Relaxed surfaces of SiCdN2 (Pna21)

Miller indices refer to the conventional cell with roughly a = 5.5 Å, b = 6.7 Å, c = 5.1 Å. A slab's termination, or an adsorbate's site, needn't be the most stable one. Unless it was free, the lattice is the bulk crystal's, which may come from another functional.

A (100) slab (8 Cd, 16 N and 8 Si atoms), relaxed in r2SCAN+rVV10:
32
Lattice="5.2388 0 0 0 6.7024 0 0 0 23.7549" pbc="T T F"
N 4.826 4.445 7.2
Cd 2.684 4.249 7.364
N 4.324 0.545 7.729
Si 2.71 0.746 7.959
N 1.684 6.14 8.022
Cd 5.208 2.539 8.084
Si 5.192 5.796 8.15
N 2.188 2.247 8.525
N 4.858 5.599 9.901
Si 2.629 2.552 10.226
N 4.33 2.834 10.336
Cd 2.622 5.819 10.25
N 1.707 3.897 10.769
Cd 5.227 0.865 10.868
Si 5.234 4.201 10.873
N 2.222 1.142 11.183
N 4.841 4.493 12.572
Si 2.614 0.85 12.882
Cd 2.607 4.217 12.887
N 4.327 0.546 12.986
N 1.71 6.185 13.419
Cd 0.002 2.467 13.504
Si 0.009 5.903 13.529
N 2.239 2.248 13.854
N 4.808 5.598 15.23
Si 2.572 2.445 15.605
N 4.304 2.788 15.733
Cd 2.588 5.89 15.671
Si 0.091 4.097 15.796
N 1.705 3.896 16.026
Cd 0.064 0.898 16.391
N 2.207 1.094 16.555

A (110) slab (12 Cd, 24 N and 12 Si atoms), relaxed in r2SCAN+rVV10 with the first 16 atoms held:
48
Lattice="5.2388 0 0 0 8.5844 0 0 0 26.3179" pbc="T T F"
Cd 5.226 0.694 11.378
N 2.223 1.096 11.394
N 4.843 7.077 11.775
Cd 2.606 7.479 11.791
Cd 5.226 3.687 12.417
N 2.223 3.615 12.813
Si 2.625 1.912 12.892
N 4.338 1.764 13.184
Si 0.005 6.626 13.42
N 1.719 6.31 13.5
Si 2.625 4.898 13.938
N 4.338 5.215 13.857
N 1.719 1.176 14.174
Si 0.005 1.028 14.465
N 4.843 7.909 14.544
Cd 2.606 7.837 14.94
Cd 0.106 5.773 7.228
N 2.227 6.22 7.235
N 4.808 3.706 7.594
Cd 2.669 4.073 7.553
Cd 0.057 0.284 8.335
N 2.212 0.191 8.646
Si 2.612 7.087 8.669
N 4.341 6.955 8.998
Si 5.227 3.256 9.181
N 1.706 2.914 9.295
Si 2.614 1.493 9.683
N 4.335 1.824 9.67
N 1.728 6.39 10.049
Si 0.011 6.225 10.276
N 4.857 4.518 10.413
Cd 2.61 4.442 10.65
Cd 0.006 4.008 15.425
N 2.234 4.461 15.622
Cd 2.623 2.262 15.927
N 4.876 1.832 16.012
Cd 5.214 7.05 16.628
Si 2.609 5.253 17.131
N 2.174 6.943 17.062
N 4.318 5.16 17.425
Si 5.209 1.369 17.686
N 1.697 1.088 17.836
Si 2.711 8.346 17.801
N 4.32 8.544 18.052
Si 0.091 4.166 18.287
N 1.706 4.503 18.39
N 4.805 2.662 18.772
Cd 2.645 2.66 19.176

A (010) slab (8 Cd, 16 N and 8 Si atoms), relaxed in r2SCAN+rVV10:
32
Lattice="5.2388 0 0 0 5.3638 0 0 0 26.7046" pbc="T T F"
N 4.839 4.761 7.153
Cd 2.679 4.865 7.414
N 1.684 2.889 7.809
Si 0.072 3.319 7.811
N 4.306 2.44 8.854
Cd 0 0.443 9.11
Si 2.589 2.31 9.152
N 2.222 0.631 9.434
N 2.222 3.313 10.55
Si 2.62 5.003 10.821
Cd 5.219 3.068 10.894
N 4.335 5.143 11.12
N 1.712 0.178 12.202
Si 5.237 0.308 12.5
Cd 2.598 2.252 12.52
N 4.834 1.981 12.827
N 4.834 4.663 13.878
Si 5.237 2.99 14.205
Cd 2.598 4.934 14.185
N 1.712 2.86 14.503
N 4.335 2.461 15.584
Cd 5.219 0.387 15.811
Si 2.62 2.321 15.884
N 2.222 0.631 16.155
N 2.222 3.313 17.271
Cd 0 3.125 17.594
Si 2.589 4.992 17.553
N 4.306 5.122 17.851
N 1.684 0.207 18.896
Si 0.072 0.637 18.894
Cd 2.679 2.183 19.291
N 4.839 2.079 19.552

A (210) slab (20 Cd, 40 N and 20 Si atoms), relaxed in r2SCAN+rVV10 with the first 27 atoms held:
80
Lattice="5.2388 0 0 0 14.4381 0 0 0 26.2212" pbc="T T F"
Si 0.005 3.334 10.928
Si 2.625 7.191 11.546
N 1.719 8.669 11.537
N 4.338 7.517 11.561
Si 0.005 8.995 11.552
Cd 5.226 0.251 12.23
Si 2.625 12.852 12.17
N 4.338 12.626 12.406
N 2.223 0.067 12.588
N 4.843 3.681 12.599
Cd 2.606 4.061 12.731
Cd 5.226 5.903 12.857
N 2.223 6.283 12.989
N 4.843 9.897 13
N 1.719 11.776 13.182
Cd 2.606 9.713 13.358
Si 0.005 11.55 13.418
Si 2.625 0.968 14.036
N 1.719 2.446 14.027
Si 0.005 2.772 14.042
N 4.338 1.295 14.051
Si 2.625 6.629 14.66
Cd 5.226 8.466 14.72
N 4.338 6.403 14.896
N 2.223 8.282 15.078
N 4.843 11.896 15.089
Cd 2.606 12.276 15.221
Cd 0.001 12.603 7.35
N 4.304 10.622 7.459
N 4.797 1.769 7.635
Si 2.678 10.88 7.612
N 2.159 12.473 7.641
Cd 2.676 2.197 7.723
Cd 0.123 3.855 7.872
N 2.236 4.382 8.013
N 4.759 7.829 8.069
N 1.678 9.652 8.143
Cd 2.613 7.501 8.19
Si 5.176 9.424 8.404
N 1.699 0.486 9.008
Si 5.215 0.847 8.999
Si 2.602 13.461 9.018
N 4.325 13.759 9.033
Cd 5.234 6.442 9.636
Si 2.616 4.638 9.664
N 4.331 4.405 9.951
N 2.209 6.28 10.138
N 4.867 9.939 10.123
Cd 2.613 10.235 10.276
Cd 5.223 12.142 10.334
N 2.232 12.522 10.5
N 4.856 1.654 10.569
Cd 2.607 1.516 10.779
N 1.722 3.564 10.759
Cd 0.016 14.088 15.157
N 2.235 0.08 15.528
N 4.869 3.673 15.545
Cd 2.632 3.559 15.705
N 1.736 5.575 15.739
Si 0.021 5.368 15.891
N 4.32 9.496 16.546
N 1.711 10.66 16.532
Si 5.233 10.949 16.531
Si 2.599 9.138 16.565
Si 2.628 0.38 17.197
Cd 0.019 2.151 17.157
N 4.337 0.198 17.457
N 2.228 2.042 17.615
N 4.845 5.724 17.603
Cd 2.624 6.254 17.815
Cd 0.075 8.089 17.927
N 2.23 8.342 18.048
N 4.811 11.856 17.983
Si 0.112 13.425 17.982
N 1.728 13.721 18.178
Cd 2.648 11.662 18.267
Si 2.73 3.204 18.703
Si 0.105 4.549 18.681
N 4.341 3.301 19.084
N 1.723 4.471 19.061

A (210) slab (40 Cd, 80 N and 40 Si atoms), relaxed in r2SCAN+rVV10:
160
Lattice="5.2388 0 0 0 28.8761 0 0 0 26.8541" pbc="T T F"
N 4.353 26.221 7.134
N 1.732 27.381 7.1
Si 2.729 26.116 7.476
Si 0.121 27.491 7.477
N 4.364 2.59 8.006
Cd 0.04 4.673 7.966
Cd 5.227 18.628 8.003
N 4.272 16.683 8.101
N 4.834 22.253 8.096
Si 2.747 2.885 8.211
N 2.148 18.554 8.247
Cd 2.685 22.422 8.219
N 2.198 4.447 8.258
N 4.816 8.078 8.329
Si 2.648 16.948 8.267
Cd 0.002 24.332 8.275
Cd 2.704 8.56 8.445
N 2.221 24.89 8.485
N 4.862 28.681 8.537
Cd 0.111 10.185 8.635
N 1.739 1.65 8.713
N 2.227 10.727 8.761
Cd 2.578 13.53 8.824
N 4.727 13.915 8.753
N 1.646 15.736 8.816
Si 0.024 1.471 8.962
Cd 2.65 28.553 8.983
Si 5.144 15.511 9.082
Si 5.199 21.391 9.545
Si 2.586 19.542 9.622
N 4.302 19.885 9.607
N 1.681 21.026 9.58
Si 2.623 5.387 9.689
N 4.348 5.636 9.71
N 1.712 6.823 9.721
Si 5.227 7.184 9.708
Si 2.642 25.225 10.193
Si 2.591 10.897 10.434
Cd 5.205 12.693 10.445
N 4.355 25.014 10.355
Cd 0.032 27.013 10.416
N 2.268 26.937 10.541
N 4.87 1.768 10.64
N 4.298 10.64 10.727
N 4.836 16.075 10.788
N 2.174 12.51 10.921
Cd 2.641 2.191 10.996
Cd 0 4.04 11.013
Cd 2.578 16.35 10.956
Cd 5.195 18.277 11.015
N 4.83 22.282 11.037
N 2.246 4.398 11.138
N 2.213 18.658 11.101
N 1.713 24.184 11.174
N 4.837 7.917 11.291
Cd 2.588 22.086 11.408
Si 5.236 23.931 11.418
N 1.691 9.798 11.491
Cd 2.602 7.785 11.556
Si 5.22 9.582 11.705
N 1.734 0.454 11.996
Si 2.641 27.842 12.037
N 4.346 28.201 12.028
Si 0.022 0.794 12.063
Si 2.599 13.416 12.312
N 1.681 14.885 12.321
Si 5.209 15.21 12.272
N 4.302 13.747 12.363
Si 2.643 4.682 12.837
Si 2.602 19.047 12.772
Cd 5.208 20.882 12.771
Cd 0.005 6.525 12.918
N 4.313 18.836 13.031
N 4.359 4.434 13.072
N 2.192 20.702 13.142
N 4.825 24.329 13.063
N 2.243 6.305 13.332
Cd 2.599 24.685 13.269
N 4.836 9.908 13.408
Cd 2.604 10.332 13.437
Cd 5.224 26.514 13.417
N 2.216 26.939 13.446
N 4.862 1.665 13.522
Cd 5.218 12.162 13.585
N 4.811 16.145 13.712
N 1.739 3.536 13.782
N 2.206 12.517 13.791
N 1.693 18.01 13.823
Cd 2.624 1.446 13.936
Si 0.024 3.288 14.017
Cd 2.589 15.964 14.083
Si 5.221 17.8 14.083
N 4.301 21.962 14.534
N 1.683 23.1 14.491
Si 5.218 23.43 14.543
Si 2.59 21.636 14.582
Si 2.641 7.177 14.791
N 1.727 8.646 14.826
Si 0.021 9.004 14.817
N 4.353 7.517 14.858
Si 2.6 27.265 15.149
Cd 5.221 0.186 15.298
Si 2.616 12.916 15.436
Cd 5.207 14.761 15.446
N 4.311 27.049 15.363
N 2.217 0.053 15.563
N 4.866 3.573 15.716
N 4.332 12.663 15.68
Cd 2.619 3.931 15.841
N 2.211 14.565 15.818
N 4.832 18.188 15.753
Cd 2.576 18.57 15.839
Cd 0.021 5.78 15.858
Cd 5.197 20.497 15.899
N 4.793 24.336 15.933
N 2.217 20.771 16.066
N 1.679 26.207 16.127
N 2.25 6.202 16.214
N 4.887 9.91 16.313
Cd 2.652 9.834 16.438
Cd 2.585 24.154 16.409
Si 5.211 25.95 16.42
N 1.735 11.832 16.499
Si 0.022 11.622 16.661
Si 2.608 0.787 17.146
N 4.331 1.148 17.133
N 1.728 2.334 17.144
Si 0.004 2.584 17.165
N 1.682 16.962 17.247
Si 5.205 17.305 17.232
Si 2.58 15.456 17.309
N 4.3 15.82 17.274
Si 2.525 21.336 17.772
Si 2.643 6.499 17.892
Cd 0.031 8.294 17.871
N 4.266 21.111 18.038
Cd 5.198 23.317 18.03
N 4.359 6.32 18.141
N 2.107 22.932 18.101
N 4.846 26.12 18.094
Cd 2.73 26.662 18.219
N 2.243 8.165 18.317
N 4.841 11.957 18.37
Cd 0.084 28.287 18.409
N 2.197 28.769 18.525
N 4.817 3.524 18.596
Si 0.128 5.086 18.643
Cd 2.621 12.515 18.579
Cd 0.066 14.424 18.635
N 4.767 18.293 18.607
Si 0.029 19.899 18.587
N 1.744 5.38 18.848
N 2.215 14.593 18.758
N 1.653 20.163 18.753
Cd 2.66 3.298 18.888
Cd 2.608 18.219 18.851
Si 2.741 9.356 19.377
Si 0.109 10.731 19.378
N 1.733 10.626 19.72
N 4.351 9.466 19.754
